Relaxed structures: Fd-3m Fe3O4(110) on P42/mnm MnF2(100)

1 cell of Fe3O4(110) on 3 of MnF2(100), with [1-10] along [01-1]; the film is strained by +0.5% and −3.3% in the plane and +1.5% along its normal. The learned potential PET-MAD placed the film on the substrate, for up to three pairs of terminations. DFT then relaxed up to 6 Å on each side of the interface, with the rest of the substrate held and the rest of the film rigid, and the same atoms of each slab alone.

The interface (48 F, 24 Fe, 24 Mn and 32 O atoms), relaxed in r2SCAN+rVV10:
128
Lattice="3.2897 4.8354 0 -6.5793 4.8354 0 0 0 44.8" pbc="T T F"
F 0 1.47 6.74
F -3.29 6.305 6.74
F 0 6.305 6.74
Mn -1.645 2.418 7.688
Mn 1.645 2.418 7.688
Mn -1.645 7.253 7.688
F -3.29 3.366 8.636
F 0 3.366 8.636
F -3.29 8.201 8.636
F -4.935 5.784 9.158
F -1.645 5.784 9.158
F 1.645 5.784 9.158
Mn 0 0 10.106
Mn -3.29 4.835 10.106
Mn 0 4.835 10.106
F -4.935 3.887 11.054
F -1.645 3.887 11.054
F 1.645 3.887 11.054
F 0 1.47 11.576
F -3.29 6.305 11.576
F 0 6.305 11.576
Mn -1.645 2.418 12.524
Mn 1.645 2.418 12.524
Mn -1.645 7.253 12.524
F -3.29 3.366 13.472
F 0 3.366 13.472
F -3.29 8.201 13.472
F -4.935 5.784 13.993
F -1.645 5.784 13.993
F 1.645 5.784 13.993
Mn 0 0 14.941
Mn -3.29 4.835 14.941
Mn 0 4.835 14.941
F -4.935 3.887 15.89
F -1.645 3.887 15.89
F 1.645 3.887 15.89
F 0 1.47 16.411
F -3.29 6.305 16.411
F 0 6.305 16.411
Mn -1.645 2.418 17.359
Mn 1.645 2.418 17.359
Mn -1.645 7.253 17.359
F -3.29 3.366 18.307
F 0 3.366 18.307
F -3.29 8.201 18.307
F -4.935 5.784 18.829
F -1.645 5.784 18.829
F 1.645 5.784 18.829
Mn 0 0 19.777
Mn -3.29 4.835 19.777
Mn 0 4.835 19.777
F -4.966 3.799 20.592
F 1.658 3.81 20.635
F -1.619 3.818 20.665
F -3.323 6.236 21.326
F 0.041 6.223 21.346
F -0.008 1.389 21.369
Mn -1.653 7.255 22.113
Mn 1.624 2.447 22.189
Mn -1.615 2.462 22.301
F -3.341 3.618 22.698
F 0.085 3.575 22.995
F -3.318 8.292 23.053
F -1.668 5.891 23.713
F 1.685 5.791 23.807
F -4.956 5.908 23.867
Mn -3.271 4.766 24.387
Mn -3.238 9.617 24.633
Mn -0.139 4.902 24.669
F -1.726 3.404 24.764
F -1.493 8.221 24.896
F 1.444 3.884 25.43
Fe -4.397 3.312 26.83
O -1.149 4.687 26.799
O 0.293 6.833 26.758
O -2.812 9.265 26.804
Fe -1.348 2.808 26.891
O -4.355 6.589 26.944
Fe -2.874 5.46 27.025
Fe 2.184 3.543 27.18
O -0.37 2.055 28.335
Fe -5.444 5.604 28.3
Fe -0.324 5.736 28.251
O -1.958 6.863 28.305
O -3.779 4.386 28.402
O 1.227 4.487 28.449
O -1.124 4.515 29.834
O -4.593 6.798 29.837
O 0.428 6.777 29.841
O -2.864 9.297 29.834
Fe 0.404 3.229 29.851
Fe -2.852 3.805 29.89
Fe 2.128 5.677 29.866
Fe -2.816 7.428 29.858
O -0.391 2.02 31.297
O 1.238 4.453 31.301
Fe -5.318 5.648 31.343
Fe -0.354 5.638 31.344
O -3.69 4.441 31.428
O -2 6.827 31.427
Fe -1.218 2.635 32.851
Fe 2.072 3.844 32.851
O -1.218 4.517 32.851
Fe -2.863 5.657 32.851
O -4.508 6.797 32.851
O 0.365 6.843 32.851
Fe -1.218 8.075 32.851
O -2.8 9.307 32.851
O -3.716 4.471 34.29
Fe -5.33 5.657 34.346
Fe -0.395 5.657 34.346
O -2.009 6.843 34.29
O -0.364 2.008 34.403
O 1.218 4.471 34.403
Fe 0.427 3.239 35.841
Fe -2.863 3.844 35.841
O -1.156 4.471 35.841
Fe 2.072 5.657 35.841
O -4.57 6.843 35.841
O 0.427 6.797 35.841
Fe -2.863 7.47 35.841
O -2.863 9.352 35.841
O -0.364 2.008 37.279
O 1.218 4.471 37.279
Fe -5.33 5.657 37.336
Fe -0.395 5.657 37.336
O -3.716 4.471 37.392
O -2.009 6.843 37.392

The strained slab of Fd-3m Fe3O4(110) alone (24 Fe and 32 O atoms), relaxed in r2SCAN+rVV10:
56
Lattice="3.2897 4.8354 0 -6.5793 4.8354 0 0 0 24" pbc="T T F"
O 0.135 0.207 6.668
O 1.693 2.497 6.666
O -3.512 2.775 6.664
O -1.783 5.322 6.665
Fe -4.973 3.915 6.841
Fe -3.339 6.32 6.836
Fe -1.88 3.529 7.022
Fe 1.792 4.289 7.027
Fe 0.709 1.476 8.069
Fe -0.803 6.345 8.066
O -0.815 2.667 8.286
O -4.225 5.173 8.264
O 0.728 5.16 8.286
O -2.443 7.481 8.256
O -0.033 0.367 9.685
O -3.345 2.62 9.685
O 1.5 2.645 9.714
Fe -0.044 3.911 9.739
Fe -3.326 4.491 9.731
O -1.586 5.178 9.713
Fe -3.338 8.165 9.726
Fe -1.69 1.494 9.774
Fe 0.792 1.487 11.203
O -0.859 2.694 11.17
O 0.77 5.128 11.171
Fe -0.877 6.336 11.201
O -4.157 5.112 11.295
O -2.51 7.545 11.293
O 0.019 0.308 12.719
O 1.601 2.634 12.719
O -3.396 2.68 12.719
Fe -1.689 3.307 12.719
Fe -4.978 3.912 12.719
Fe 1.601 4.516 12.719
O -1.689 5.189 12.719
Fe -3.333 6.329 12.719
Fe 0.779 1.494 14.214
O -4.187 5.143 14.157
Fe -0.866 6.329 14.214
O -2.48 7.515 14.157
O -0.835 2.68 14.27
O 0.748 5.143 14.27
O -0.044 0.353 15.708
Fe -1.689 1.494 15.708
O -3.333 2.634 15.708
O 1.539 2.68 15.708
Fe -0.044 3.912 15.708
Fe -3.333 4.516 15.708
O -1.626 5.143 15.708
Fe -3.333 8.143 15.708
O -0.835 2.68 17.147
O 0.748 5.143 17.147
Fe 0.779 1.494 17.203
Fe -0.866 6.329 17.203
O -4.187 5.143 17.26
O -2.48 7.515 17.26

The interface (48 F, 24 Fe, 24 Mn and 32 O atoms), relaxed in r2SCAN+rVV10:
128
Lattice="3.2897 4.8354 0 -6.5793 4.8354 0 0 0 44.8" pbc="T T F"
F 0 1.47 6.723
F -3.29 6.305 6.723
F 0 6.305 6.723
Mn -1.645 2.418 7.671
Mn 1.645 2.418 7.671
Mn -1.645 7.253 7.671
F -3.29 3.366 8.619
F 0 3.366 8.619
F -3.29 8.201 8.619
F -4.935 5.784 9.14
F -1.645 5.784 9.14
F 1.645 5.784 9.14
Mn 0 0 10.088
Mn -3.29 4.835 10.088
Mn 0 4.835 10.088
F -4.935 3.887 11.036
F -1.645 3.887 11.036
F 1.645 3.887 11.036
F 0 1.47 11.558
F -3.29 6.305 11.558
F 0 6.305 11.558
Mn -1.645 2.418 12.506
Mn 1.645 2.418 12.506
Mn -1.645 7.253 12.506
F -3.29 3.366 13.454
F 0 3.366 13.454
F -3.29 8.201 13.454
F -4.935 5.784 13.976
F -1.645 5.784 13.976
F 1.645 5.784 13.976
Mn 0 0 14.924
Mn -3.29 4.835 14.924
Mn 0 4.835 14.924
F -4.935 3.887 15.872
F -1.645 3.887 15.872
F 1.645 3.887 15.872
F 0 1.47 16.393
F -3.29 6.305 16.393
F 0 6.305 16.393
Mn -1.645 2.418 17.341
Mn 1.645 2.418 17.341
Mn -1.645 7.253 17.341
F -3.29 3.366 18.29
F 0 3.366 18.29
F -3.29 8.201 18.29
F -4.935 5.784 18.811
F -1.645 5.784 18.811
F 1.645 5.784 18.811
Mn 0 0 19.759
Mn -3.29 4.835 19.759
Mn 0 4.835 19.759
F -4.907 3.774 20.541
F -1.708 3.752 20.468
F 1.691 3.843 20.631
F -3.374 6.25 21.303
F -0.006 6.253 21.267
F 0.103 1.404 21.356
Mn -1.595 2.422 22.044
Mn -1.697 7.244 22.094
Mn 1.665 2.543 22.413
F -0.133 3.806 22.46
F -3.132 8.503 22.807
F -3.278 3.286 23.035
F -1.853 5.82 23.693
F -1.56 1.251 23.822
F -4.749 5.767 23.902
Mn 0.002 5.022 24.142
F 1.502 3.627 24.326
Mn 3.258 4.815 24.605
Mn -3.211 4.496 24.678
F -1.138 3.493 24.843
F -1.777 8.34 25.116
O -1.078 5.989 26.433
O 0.274 1.384 26.491
Fe -1.277 2.635 26.591
O -2.844 3.686 26.574
O -4.021 8.396 26.602
Fe -2.367 7.277 26.67
Fe 1.41 2.473 27.711
Fe 3.021 4.918 27.905
O -0.222 3.616 27.978
Fe -0.318 5.49 27.984
O 1.419 6.129 28.01
O -3.54 6.21 27.996
Fe -3.49 4.357 28.099
O -1.925 8.555 28.127
O 0.556 1.305 29.36
O 2.22 3.677 29.379
Fe -1.044 2.462 29.457
Fe -2.758 7.345 29.492
O -2.644 3.652 29.618
O -1.128 6.143 29.579
O -0.312 3.654 31.018
Fe 1.44 4.291 30.957
Fe -1.884 4.905 31.004
Fe -5.241 5.515 30.95
O -3.479 6.14 31.018
O 1.412 6.162 30.987
Fe -0.248 7.311 31.021
O -1.907 8.479 31.002
O -2.686 3.67 32.43
O -1.104 6.133 32.43
O 0.541 1.298 32.543
Fe -1.073 2.484 32.487
O 2.248 3.67 32.543
Fe -2.718 7.319 32.487
Fe 1.395 2.484 33.981
O -0.25 3.624 33.981
Fe -3.54 4.297 33.981
Fe 3.039 4.901 33.981
Fe -0.25 5.506 33.981
O 1.457 6.133 33.981
O -3.54 6.179 33.981
O -1.957 8.505 33.981
O 0.541 1.298 35.42
O 2.248 3.67 35.42
Fe -1.073 2.484 35.476
O -2.686 3.67 35.533
O -1.104 6.133 35.533
Fe -2.718 7.319 35.476
O -0.313 3.67 36.971
Fe 1.394 4.297 36.971
Fe -1.895 4.901 36.971
Fe -5.185 5.506 36.971
O -3.478 6.133 36.971
O 1.394 6.179 36.971
Fe -0.25 7.319 36.971
O -1.895 8.459 36.971

The strained slab of Fd-3m Fe3O4(110) alone (24 Fe and 32 O atoms), relaxed in r2SCAN+rVV10:
56
Lattice="3.2897 4.8354 0 -6.5793 4.8354 0 0 0 24" pbc="T T F"
O -2.5 4.883 6.811
O -0.959 7.399 6.811
O 0.46 2.707 6.877
O 2.658 4.734 6.876
Fe -1.096 3.82 7.01
Fe -2.363 8.459 7.012
Fe -0.089 1.303 8.107
Fe 1.558 3.721 8.12
O -0.052 4.892 8.349
Fe -3.286 5.53 8.272
Fe -0.174 6.75 8.273
O -1.704 2.471 8.36
O -5.049 4.979 8.359
O -3.413 7.388 8.351
O 0.708 2.541 9.679
O 2.415 4.907 9.679
Fe -0.891 3.691 9.765
Fe -2.568 8.591 9.761
O -2.496 4.889 9.885
O -0.963 7.392 9.885
Fe 1.606 5.53 11.24
Fe -5.064 6.751 11.24
O -1.724 2.566 11.297
Fe -3.374 3.724 11.308
O -5.025 4.881 11.296
O -0.151 4.897 11.315
Fe -1.73 6.14 11.28
O -3.308 7.385 11.316
O -2.521 4.909 12.719
O -0.938 7.372 12.719
O 0.706 2.537 12.832
Fe -0.907 3.723 12.776
O 2.413 4.909 12.832
Fe -2.552 8.559 12.776
Fe -0.085 1.305 14.27
O -1.667 2.537 14.27
Fe 1.56 3.723 14.27
O -5.082 4.909 14.27
O -0.085 4.863 14.27
Fe -3.374 5.536 14.27
Fe -0.085 6.745 14.27
O -3.374 7.418 14.27
O 0.706 2.537 15.708
O 2.413 4.909 15.708
Fe -0.907 3.723 15.765
O -2.521 4.909 15.821
O -0.938 7.372 15.821
Fe -2.552 8.559 15.765
O -1.73 2.583 17.26
Fe -3.374 3.723 17.26
O -5.019 4.863 17.26
O -0.147 4.909 17.26
Fe 1.56 5.536 17.26
Fe -1.73 6.141 17.26
Fe -5.019 6.745 17.26
O -3.312 7.372 17.26

The interface (48 F, 24 Fe, 24 Mn and 32 O atoms), relaxed in r2SCAN+rVV10:
128
Lattice="3.2897 4.8354 0 -6.5793 4.8354 0 0 0 46.08" pbc="T T F"
F 0 1.47 6.665
F -3.29 6.305 6.665
F 0 6.305 6.665
Mn -1.645 2.418 7.613
Mn 1.645 2.418 7.613
Mn -1.645 7.253 7.613
F -3.29 3.366 8.561
F 0 3.366 8.561
F -3.29 8.201 8.561
F -4.935 5.784 9.082
F -1.645 5.784 9.082
F 1.645 5.784 9.082
Mn 0 0 10.03
Mn -3.29 4.835 10.03
Mn 0 4.835 10.03
F -4.935 3.887 10.978
F -1.645 3.887 10.978
F 1.645 3.887 10.978
F 0 1.47 11.5
F -3.29 6.305 11.5
F 0 6.305 11.5
Mn -1.645 2.418 12.448
Mn 1.645 2.418 12.448
Mn -1.645 7.253 12.448
F -3.29 3.366 13.396
F 0 3.366 13.396
F -3.29 8.201 13.396
F -4.935 5.784 13.918
F -1.645 5.784 13.918
F 1.645 5.784 13.918
Mn 0 0 14.866
Mn -3.29 4.835 14.866
Mn 0 4.835 14.866
F -4.935 3.887 15.814
F -1.645 3.887 15.814
F 1.645 3.887 15.814
F 0 1.47 16.335
F -3.29 6.305 16.335
F 0 6.305 16.335
Mn -1.645 2.418 17.284
Mn 1.645 2.418 17.284
Mn -1.645 7.253 17.284
F -3.29 3.366 18.232
F 0 3.366 18.232
F -3.29 8.201 18.232
F -4.935 5.784 18.753
F -1.645 5.784 18.753
F 1.645 5.784 18.753
Mn 0 0 19.701
Mn -3.29 4.835 19.701
Mn 0 4.835 19.701
F -4.91 3.772 20.506
F 1.624 3.802 20.538
F -1.649 3.871 20.646
F -3.308 6.224 21.234
F 0.057 6.249 21.245
F -0.063 1.38 21.326
Mn 1.641 2.45 22.081
Mn -1.612 7.2 22.07
Mn -1.744 2.536 22.236
F -3.188 8.419 22.634
F -0.027 3.49 22.908
F -3.44 3.538 23.057
F -4.876 5.871 23.626
F -1.627 5.916 23.751
F 1.541 5.941 23.795
Mn -0.001 0.093 24.127
F 1.921 3.506 24.638
Mn -0.116 4.693 24.586
Mn -3.301 4.964 24.773
F -1.844 3.625 25.163
F -5.328 4.449 25.808
O -3.385 6.402 26.278
Fe 1.936 2.952 26.531
O 0.35 4.237 26.513
Fe -0.852 3.119 27.726
Fe -5.554 4.912 27.742
O 0.809 1.915 27.787
O 2.592 4.283 27.831
Fe 0.892 5.554 27.84
Fe -2.362 6.052 27.779
O -0.632 6.689 27.815
O -2.345 4.223 27.9
O -1.557 1.878 29.199
Fe -3.248 3.045 29.236
Fe 1.747 3.07 29.249
O 0.172 4.221 29.272
O -4.802 4.295 29.308
O -3.219 6.742 29.335
Fe -0.738 1.232 30.767
O 1.012 1.876 30.811
O -2.448 4.204 30.78
O 2.573 4.205 30.802
Fe -0.698 4.859 30.787
Fe -3.991 5.485 30.781
O -0.696 6.724 30.77
Fe -2.327 7.904 30.776
O -4.784 4.235 32.22
O -3.201 6.699 32.22
O -1.556 1.863 32.334
Fe -3.17 3.049 32.277
Fe 1.764 3.049 32.277
O 0.15 4.235 32.334
O 0.942 1.909 33.772
Fe -0.703 3.049 33.772
O -2.348 4.19 33.772
O 2.524 4.235 33.772
Fe -5.638 4.863 33.772
Fe 0.942 5.467 33.772
Fe -2.348 6.072 33.772
O -0.641 6.699 33.772
O -1.556 1.863 35.21
O 0.15 4.235 35.21
Fe -3.17 3.049 35.266
Fe 1.764 3.049 35.266
O -4.784 4.235 35.323
O -3.201 6.699 35.323
Fe -0.703 1.236 36.761
O 1.004 1.863 36.761
O -2.41 4.235 36.761
O 2.587 4.19 36.761
Fe -0.703 4.863 36.761
Fe -3.993 5.467 36.761
O -0.703 6.745 36.761
Fe -2.348 7.885 36.761
O -4.784 4.235 38.199
O -1.556 1.863 38.312
Fe -3.17 3.049 38.256

The strained slab of Fd-3m Fe3O4(110) alone (24 Fe and 32 O atoms), relaxed in r2SCAN+rVV10:
56
Lattice="3.2897 4.8354 0 -6.5793 4.8354 0 0 0 25.6" pbc="T T F"
O -3.414 7.408 6.827
O 0.203 4.776 6.896
Fe 1.771 3.653 7
Fe -0.89 3.815 8.213
Fe 0.732 6.139 8.214
Fe -2.505 6.712 8.204
O 0.72 2.621 8.299
O 2.39 4.977 8.312
O -0.752 7.293 8.35
O -2.45 4.856 8.371
Fe -5.861 5.691 8.728
O -1.677 2.528 9.684
Fe -3.294 3.662 9.673
Fe 1.656 3.718 9.775
O 0.07 4.869 9.777
O -3.322 7.343 9.86
O -4.833 4.813 9.959
Fe -0.816 1.859 11.22
O 0.943 2.493 11.338
O -2.496 4.825 11.319
O 2.505 4.822 11.319
Fe -0.757 5.492 11.308
Fe -4.043 6.09 11.31
O -0.759 7.367 11.288
Fe -2.445 8.474 11.342
O -4.847 4.839 12.743
O -3.265 7.303 12.743
Fe -3.234 3.653 12.8
Fe 1.701 3.653 12.8
O -1.62 2.467 12.857
O 0.087 4.839 12.857
O 0.878 2.513 14.295
Fe -0.766 3.653 14.295
O -2.411 4.794 14.295
O 2.461 4.839 14.295
Fe -5.701 5.467 14.295
Fe 0.878 6.071 14.295
Fe -2.411 6.676 14.295
O -0.704 7.303 14.295
O -1.62 2.467 15.733
O 0.087 4.839 15.733
Fe -3.234 3.653 15.789
Fe 1.701 3.653 15.789
O -4.847 4.839 15.846
O -3.265 7.303 15.846
Fe -0.766 1.84 17.284
O 0.941 2.467 17.284
O -2.473 4.839 17.284
O 2.523 4.794 17.284
Fe -0.766 5.467 17.284
Fe -4.056 6.071 17.284
O -0.766 7.348 17.284
Fe -2.411 8.489 17.284
O -4.847 4.839 18.722
O -1.62 2.467 18.835
Fe -3.234 3.653 18.779
